Relaxed structures from a DFT study of Sb on Si's site at the 90° Shockley partial in Si (Fd-3m)

They can include metastable forms and reference structures, such as a clean host or a free molecule. Learned potentials proposed many of the starting structures, and made any amorphous part.

The defect in the dipole's cell (SbSi575, net moment 1 μB), relaxed in r2SCAN:
576
Lattice="18.8433 -18.9121 -0.0004 21.0148 18.9121 -0.0003 0 0 15.3992" pbc="T T T"
Si 16.457 -12.988 0.044
Si 23.084 -12.992 0.044
Si 18.672 -12.202 0.037
Si 25.256 -12.158 0.038
Si 11.927 -9.851 0.03
Si 7.476 -6.658 0.048
Si 9.705 -5.789 0.045
Si 30.711 5.797 0.046
Si 32.946 6.662 0.047
Si 26.254 9.057 0.001
Si 28.495 9.854 0.029
Si 15.171 12.165 0.035
Si 21.755 12.212 0.036
Si 17.342 13.003 0.038
Si 23.97 12.998 0.045
Si 21.011 -16.152 0.097
Si 16.56 -15.348 0.085
Si 9.696 -3.373 0.066
Si 31.763 -2.877 0.113
Si 5.07 -2.748 0.104
Si 35.363 2.76 0.098
Si 8.648 2.898 0.128
Si 30.714 3.381 0.069
Si 4.343 3.568 0.099
Si 17.246 15.357 0.09
Si 23.874 15.358 0.087
Si 19.423 16.163 0.092
Si 37.954 -0.391 0.175
Si 2.488 0.404 0.185
Si 35.696 0.403 0.232
Si 4.744 -0.392 0.255
Si 31.289 -0.603 0.508
Si 9.093 0.62 0.53
Si 11.36 0.63 1.424
Si 29.031 -0.61 1.469
Si 15.736 -0.395 1.696
Si 24.622 0.411 1.745
Si 26.421 -3.587 1.82
Si 13.146 -3.473 1.824
Si 19.89 -3.542 1.835
Si 28.635 -2.899 1.803
Si 15.445 -2.741 1.822
Si 22.124 -2.736 1.831
Si 22.375 -0.384 1.784
Si 17.996 0.396 1.764
Si 18.28 2.744 1.821
Si 24.957 2.754 1.836
Si 11.775 2.911 1.785
Si 27.259 3.493 1.846
Si 13.989 3.597 1.805
Si 20.516 3.551 1.835
Si 14.053 5.936 1.845
Si 15.292 -9.839 1.927
Si 21.945 -9.844 1.919
Si 28.52 -9.797 1.869
Si 17.524 -9.055 1.917
Si 24.141 -9.037 1.911
Si 30.736 -6.788 1.866
Si 17.555 -6.692 1.878
Si 24.159 -6.694 1.873
Si 13.082 -5.854 1.879
Si 19.786 -5.901 1.872
Si 26.364 -5.925 1.853
Si 20.628 5.91 1.87
Si 27.331 5.87 1.89
Si 16.259 6.703 1.867
Si 22.861 6.702 1.881
Si 9.687 6.8 1.862
Si 16.282 9.046 1.906
Si 22.898 9.064 1.917
Si 11.904 9.809 1.869
Si 25.13 9.847 1.93
Si 18.478 9.855 1.915
Si 17.7 -16.141 2.016
Si 19.897 -15.348 2.013
Si 13.091 -13.017 1.976
Si 19.788 -12.993 1.968
Si 15.318 -12.21 1.963
Si 21.985 -12.198 1.962
Si 10.813 -9.025 1.956
Si 10.826 -6.621 1.958
Si 32.914 -5.978 1.959
Si 6.32 -5.887 1.978
Si 32.854 -3.645 2.022
Si 6.248 -3.515 2.015
Si 34.986 -2.757 2.021
Si 8.468 -2.649 2.026
Si 31.956 2.657 2.02
Si 5.442 2.769 2.034
Si 34.179 3.522 2.009
Si 7.569 3.662 2.04
Si 7.509 5.993 1.969
Si 29.592 6.631 1.96
Si 29.608 9.035 1.957
Si 18.443 12.21 1.956
Si 25.108 12.218 1.964
Si 20.641 13.004 1.966
Si 20.539 15.359 2.009
Si 22.736 16.152 2.018
Si 1.419 -0.399 2.101
Si 39.026 0.411 2.093
Si 34.618 -0.41 2.176
Si 5.815 0.423 2.202
Si 8.091 -0.311 2.388
Si 32.33 0.315 2.358
Si 12.37 -0.304 3.42
Si 28.035 0.315 3.465
Si 25.738 -0.393 3.622
Si 14.661 0.407 3.595
Si 29.647 -3.745 3.747
Si 25.417 -2.737 3.737
Si 12.022 -2.646 3.741
Si 19.065 -0.398 3.7
Si 21.315 0.412 3.712
Si 14.994 2.75 3.722
Si 17.216 3.539 3.748
Si 10.773 3.759 3.736
Si 18.638 -9.841 3.847
Si 25.226 -9.822 3.84
Si 14.167 -9.048 3.848
Si 20.852 -9.047 3.839
Si 27.422 -9.047 3.796
Si 14.195 -6.667 3.808
Si 20.881 -6.689 3.801
Si 27.423 -6.727 3.78
Si 29.642 -6.05 3.779
Si 16.449 -5.902 3.797
Si 23.095 -5.885 3.793
Si 16.546 -3.539 3.754
Si 23.196 -3.529 3.756
Si 18.806 -2.75 3.756
Si 28.393 2.658 3.754
Si 21.6 2.762 3.759
Si 23.862 3.552 3.766
Si 17.323 5.895 3.787
Si 23.966 5.914 3.803
Si 10.78 6.064 3.776
Si 12.998 6.741 3.775
Si 19.537 6.7 3.798
Si 26.221 6.68 3.818
Si 13.002 9.062 3.795
Si 19.572 9.058 3.835
Si 15.199 9.836 3.833
Si 21.787 9.851 3.847
Si 21.015 -16.15 3.944
Si 16.56 -15.347 3.932
Si 16.459 -12.988 3.892
Si 23.086 -12.99 3.893
Si 18.673 -12.2 3.886
Si 25.257 -12.156 3.887
Si 11.929 -9.849 3.879
Si 7.474 -6.654 3.899
Si 9.704 -5.787 3.895
Si 9.695 -3.372 3.916
Si 35.363 2.758 3.943
Si 30.727 3.381 3.91
Si 4.346 3.57 3.948
Si 30.717 5.797 3.892
Si 32.949 6.665 3.895
Si 26.253 9.06 3.853
Si 28.492 9.86 3.881
Si 15.169 12.17 3.877
Si 21.757 12.211 3.884
Si 17.343 13.003 3.886
Si 23.972 12.998 3.894
Si 17.246 15.356 3.935
Si 23.877 15.357 3.935
Si 19.424 16.163 3.94
Si 31.776 -2.884 3.961
Si 5.072 -2.749 3.953
Si 37.956 -0.391 4.02
Si 2.5 0.406 4.026
Si 8.648 2.898 3.978
Si 4.751 -0.392 4.101
Si 35.696 0.402 4.075
Si 31.332 -0.604 4.354
Si 9.091 0.62 4.381
Si 29.073 -0.608 5.315
Si 11.357 0.63 5.275
Si 15.733 -0.395 5.546
Si 28.649 -2.892 5.648
Si 22.41 -0.384 5.622
Si 17.991 0.397 5.614
Si 24.676 0.405 5.574
Si 11.775 2.911 5.635
Si 28.52 -9.795 5.719
Si 30.737 -6.783 5.715
Si 17.558 -6.69 5.727
Si 24.164 -6.69 5.722
Si 13.082 -5.853 5.728
Si 19.79 -5.898 5.721
Si 26.369 -5.919 5.701
Si 26.433 -3.58 5.667
Si 13.145 -3.473 5.674
Si 19.897 -3.539 5.684
Si 15.443 -2.741 5.672
Si 22.132 -2.733 5.678
Si 18.279 2.745 5.671
Si 24.97 2.752 5.682
Si 27.273 3.482 5.689
Si 13.988 3.598 5.655
Si 20.515 3.553 5.686
Si 14.052 5.936 5.695
Si 20.627 5.912 5.721
Si 27.338 5.863 5.736
Si 16.258 6.703 5.715
Si 22.861 6.703 5.732
Si 9.686 6.801 5.712
Si 11.903 9.812 5.718
Si 13.095 -13.014 5.824
Si 19.792 -12.99 5.816
Si 15.322 -12.207 5.811
Si 21.988 -12.195 5.811
Si 15.295 -9.836 5.776
Si 21.948 -9.841 5.769
Si 17.526 -9.053 5.766
Si 10.813 -9.024 5.805
Si 24.144 -9.034 5.76
Si 10.826 -6.62 5.808
Si 32.919 -5.982 5.807
Si 6.319 -5.887 5.83
Si 7.509 5.994 5.819
Si 29.595 6.634 5.804
Si 16.283 9.045 5.751
Si 29.608 9.037 5.805
Si 22.897 9.065 5.769
Si 25.129 9.849 5.782
Si 18.479 9.853 5.764
Si 18.446 12.207 5.802
Si 25.107 12.219 5.816
Si 20.643 13.002 5.813
Si 17.707 -16.138 5.86
Si 19.902 -15.345 5.86
Si 32.865 -3.651 5.867
Si 6.247 -3.514 5.867
Si 34.995 -2.757 5.87
Si 8.466 -2.649 5.877
Si 1.436 -0.398 5.94
Si 39.054 0.417 5.922
Si 31.965 2.661 5.864
Si 5.441 2.769 5.884
Si 34.187 3.527 5.855
Si 7.568 3.663 5.89
Si 20.544 15.357 5.854
Si 22.74 16.152 5.865
Si 34.641 -0.408 6.025
Si 5.81 0.422 6.055
Si 8.088 -0.311 6.24
Si 32.358 0.322 6.199
Si 12.369 -0.304 7.271
Si 28.067 0.307 7.331
Si 14.66 0.407 7.445
Si 19.072 -0.398 7.541
Si 25.761 -0.392 7.476
Si 21.326 0.41 7.546
Si 27.422 -9.044 7.646
Si 20.884 -6.686 7.65
Si 27.424 -6.724 7.63
Si 29.643 -6.045 7.629
Si 16.45 -5.9 7.646
Si 23.098 -5.882 7.642
Si 29.651 -3.739 7.598
Si 16.547 -3.538 7.602
Si 23.203 -3.526 7.605
Si 18.808 -2.75 7.603
Si 25.426 -2.734 7.586
Si 12.022 -2.646 7.591
Si 14.993 2.75 7.572
Si 28.402 2.656 7.606
Si 21.604 2.761 7.605
Si 17.215 3.541 7.598
Si 23.867 3.549 7.611
Si 10.773 3.759 7.586
Si 17.322 5.898 7.637
Si 10.779 6.064 7.625
Si 12.997 6.743 7.625
Si 19.536 6.701 7.649
Si 13.001 9.063 7.645
Si 16.465 -12.982 7.74
Si 23.085 -12.99 7.743
Si 18.679 -12.196 7.735
Si 25.257 -12.155 7.737
Si 11.931 -9.846 7.728
Si 18.641 -9.837 7.696
Si 25.226 -9.821 7.69
Si 14.17 -9.046 7.697
Si 20.855 -9.044 7.688
Si 7.475 -6.657 7.75
Si 14.196 -6.665 7.657
Si 9.704 -5.788 7.745
Si 30.732 3.397 7.746
Si 30.72 5.807 7.737
Si 23.969 5.911 7.651
Si 26.225 6.675 7.665
Si 32.954 6.669 7.743
Si 19.571 9.06 7.686
Si 26.255 9.056 7.702
Si 15.201 9.829 7.681
Si 21.786 9.853 7.698
Si 28.494 9.856 7.732
Si 15.176 12.16 7.721
Si 21.755 12.212 7.735
Si 17.349 12.997 7.733
Si 23.97 12.999 7.746
Si 21.012 -16.15 7.795
Si 16.572 -15.34 7.778
Si 9.694 -3.372 7.766
Si 31.784 -2.884 7.799
Si 5.07 -2.748 7.804
Si 38.004 -0.389 7.848
Si 35.379 2.769 7.786
Si 8.647 2.898 7.828
Si 4.344 3.57 7.798
Si 17.259 15.348 7.777
Si 23.874 15.359 7.786
Si 19.434 16.161 7.784
Si 2.489 0.405 7.882
Si 35.773 0.421 7.882
Si 4.744 -0.391 7.955
Si 31.339 -0.604 8.165
Si 9.09 0.62 8.231
Si 11.357 0.63 9.125
Si 29.087 -0.593 9.216
Si 15.737 -0.395 9.393
Si 24.659 0.405 9.412
Si 26.436 -3.575 9.52
Si 13.146 -3.474 9.524
Si 19.896 -3.539 9.532
Si 28.653 -2.883 9.501
Si 15.445 -2.741 9.521
Si 22.131 -2.733 9.525
Si 22.4 -0.384 9.465
Si 17.998 0.396 9.458
Si 18.281 2.745 9.519
Si 24.969 2.749 9.53
Si 11.774 2.911 9.485
Si 27.273 3.478 9.537
Si 13.988 3.598 9.505
Si 20.517 3.551 9.533
Si 14.052 5.936 9.545
Si 15.299 -9.83 9.626
Si 21.948 -9.841 9.618
Si 28.52 -9.795 9.568
Si 17.529 -9.049 9.616
Si 24.143 -9.033 9.61
Si 30.735 -6.78 9.566
Si 17.559 -6.687 9.576
Si 24.164 -6.688 9.572
Si 32.926 -5.997 9.65
Si 13.083 -5.854 9.578
Si 19.79 -5.897 9.57
Si 26.37 -5.916 9.552
Si 20.629 5.91 9.569
Si 27.338 5.859 9.585
Si 16.258 6.705 9.567
Si 22.862 6.701 9.579
Si 9.686 6.801 9.562
Si 16.282 9.048 9.605
Si 22.897 9.064 9.617
Si 11.903 9.814 9.569
Si 25.129 9.847 9.63
Si 18.478 9.855 9.616
Si 17.702 -16.139 9.714
Si 19.898 -15.347 9.713
Si 13.107 -12.998 9.672
Si 19.79 -12.991 9.667
Si 15.331 -12.197 9.66
Si 21.987 -12.196 9.662
Si 10.814 -9.026 9.655
Si 10.826 -6.621 9.658
Si 6.319 -5.887 9.68
Si 32.885 -3.67 9.688
Si 6.246 -3.514 9.717
Si 35.011 -2.765 9.709
Si 8.466 -2.649 9.727
Si 31.991 2.705 9.685
Si 5.44 2.769 9.734
Si 34.208 3.55 9.699
Si 7.568 3.662 9.74
Si 7.508 5.994 9.668
Si 29.598 6.624 9.657
Si 29.61 9.03 9.657
Si 18.444 12.209 9.657
Si 25.107 12.218 9.665
Si 20.641 13.005 9.666
Si 20.539 15.36 9.709
Si 22.736 16.153 9.719
Si 1.421 -0.398 9.803
Si 34.753 -0.406 9.819
Si 32.551 0.401 9.829
Si 39.031 0.413 9.792
Si 5.809 0.422 9.905
Si 8.087 -0.311 10.09
Si 12.371 -0.304 11.12
Si 27.985 0.313 11.182
Si 25.706 -0.391 11.33
Si 14.663 0.406 11.293
Si 25.414 -2.738 11.437
Si 12.023 -2.646 11.44
Si 19.071 -0.399 11.39
Si 21.324 0.41 11.396
Si 14.995 2.75 11.421
Si 17.217 3.54 11.447
Si 10.773 3.76 11.436
Si 18.638 -9.84 11.546
Si 25.222 -9.826 11.54
Si 27.418 -9.052 11.496
Si 14.168 -9.048 11.547
Si 20.852 -9.048 11.538
Si 14.196 -6.668 11.507
Si 20.88 -6.69 11.499
Si 27.414 -6.734 11.481
Si 29.632 -6.058 11.485
Si 16.449 -5.902 11.496
Si 23.093 -5.886 11.492
Si 29.626 -3.752 11.454
Si 16.547 -3.539 11.452
Si 23.194 -3.53 11.455
Si 18.808 -2.75 11.453
Si 28.387 2.649 11.461
Si 21.603 2.76 11.454
Si 23.865 3.548 11.459
Si 17.323 5.896 11.487
Si 23.968 5.911 11.5
Si 10.779 6.065 11.475
Si 12.998 6.742 11.474
Si 19.537 6.7 11.498
Si 26.224 6.675 11.513
Si 13.001 9.063 11.494
Si 19.571 9.059 11.536
Si 15.199 9.836 11.535
Si 21.786 9.852 11.547
Si 21.01 -16.151 11.647
Si 16.562 -15.345 11.632
Si 16.46 -12.985 11.592
Si 23.083 -12.992 11.593
Si 18.675 -12.2 11.587
Si 25.255 -12.158 11.587
Si 11.929 -9.851 11.579
Si 7.475 -6.657 11.599
Si 9.705 -5.789 11.595
Si 9.695 -3.372 11.616
Si 31.799 -3.017 11.64
Si 35.364 2.769 11.643
Si 30.733 3.353 11.601
Si 4.342 3.568 11.649
Si 30.723 5.779 11.588
Si 32.952 6.661 11.593
Si 26.254 9.056 11.55
Si 28.494 9.855 11.58
Si 15.171 12.17 11.581
Si 21.755 12.212 11.586
Si 17.344 13.002 11.587
Si 23.97 12.999 11.595
Si 17.25 15.355 11.637
Si 23.873 15.359 11.637
Si 19.425 16.165 11.641
Si 5.069 -2.748 11.654
Si 37.96 -0.388 11.725
Si 2.488 0.404 11.735
Si 8.647 2.898 11.677
Si 4.744 -0.392 11.806
Si 35.705 0.414 11.778
Sb 31.268 -0.524 11.904
Si 9.091 0.62 12.08
Si 11.359 0.63 12.974
Si 28.834 -0.609 13.13
Si 15.738 -0.395 13.243
Si 22.385 -0.383 13.323
Si 17.998 0.396 13.309
Si 24.637 0.409 13.276
Si 11.775 2.911 13.334
Si 28.519 -9.796 13.418
Si 30.734 -6.787 13.417
Si 17.556 -6.691 13.426
Si 24.151 -6.701 13.423
Si 13.083 -5.855 13.428
Si 19.788 -5.9 13.42
Si 26.353 -5.936 13.404
Si 26.406 -3.601 13.371
Si 13.146 -3.474 13.373
Si 19.893 -3.541 13.383
Si 28.618 -2.915 13.366
Si 15.445 -2.741 13.37
Si 22.127 -2.734 13.376
Si 18.281 2.745 13.369
Si 24.96 2.751 13.383
Si 27.262 3.484 13.387
Si 13.989 3.597 13.354
Si 20.517 3.551 13.383
Si 14.053 5.936 13.394
Si 20.629 5.91 13.419
Si 27.334 5.862 13.434
Si 16.258 6.704 13.416
Si 22.862 6.701 13.429
Si 9.686 6.8 13.412
Si 11.903 9.809 13.419
Si 13.096 -13.009 13.526
Si 19.787 -12.994 13.518
Si 15.322 -12.205 13.512
Si 21.984 -12.2 13.512
Si 15.295 -9.836 13.477
Si 21.942 -9.847 13.469
Si 17.526 -9.053 13.466
Si 10.813 -9.028 13.505
Si 24.137 -9.042 13.46
Si 10.826 -6.623 13.507
Si 32.917 -5.988 13.516
Si 6.319 -5.887 13.529
Si 7.508 5.993 13.518
Si 29.596 6.619 13.502
Si 16.282 9.048 13.455
Si 29.61 9.027 13.503
Si 22.897 9.064 13.467
Si 25.13 9.847 13.479
Si 18.478 9.855 13.465
Si 18.442 12.209 13.507
Si 25.107 12.218 13.514
Si 20.64 13.004 13.516
Si 17.699 -16.141 13.566
Si 19.895 -15.349 13.563
Si 32.869 -3.656 13.594
Si 6.247 -3.515 13.566
Si 34.993 -2.756 13.571
Si 8.466 -2.649 13.577
Si 39.026 0.412 13.646
Si 31.966 2.687 13.581
Si 5.44 2.769 13.584
Si 34.19 3.534 13.561
Si 7.568 3.662 13.59
Si 20.538 15.36 13.56
Si 22.735 16.152 13.569
Si 1.418 -0.399 13.652
Si 34.631 -0.407 13.725
Si 5.81 0.422 13.755
Si 8.088 -0.311 13.939
Si 32.375 0.372 13.997
Si 12.372 -0.304 14.969
Si 27.921 0.337 15.085
Si 14.664 0.406 15.143
Si 19.067 -0.399 15.244
Si 25.665 -0.393 15.202
Si 27.42 -9.05 15.346
Si 27.418 -6.731 15.331
Si 29.638 -6.056 15.332
Si 16.448 -5.902 15.346
Si 23.089 -5.889 15.344
Si 29.639 -3.753 15.305
Si 16.546 -3.539 15.302
Si 23.186 -3.533 15.307
Si 18.806 -2.751 15.304
Si 25.405 -2.745 15.29
Si 12.023 -2.646 15.29
Si 21.316 0.41 15.254
Si 14.995 2.75 15.271
Si 28.371 2.667 15.314
Si 21.6 2.761 15.307
Si 17.217 3.54 15.297
Si 23.861 3.55 15.312
Si 10.774 3.759 15.285
Si 17.323 5.896 15.336
Si 10.78 6.064 15.325
Si 12.998 6.741 15.324
Si 19.537 6.7 15.348
Si 13.002 9.06 15.345
Si 18.636 -9.842 15.397
Si 25.223 -9.825 15.39
Si 14.167 -9.049 15.397
Si 20.85 -9.05 15.389
Si 14.195 -6.668 15.357
Si 20.877 -6.692 15.351
Si 23.967 5.912 15.351
Si 26.222 6.677 15.363
Si 19.571 9.059 15.386
Si 15.2 9.832 15.386
Si 21.786 9.852 15.396
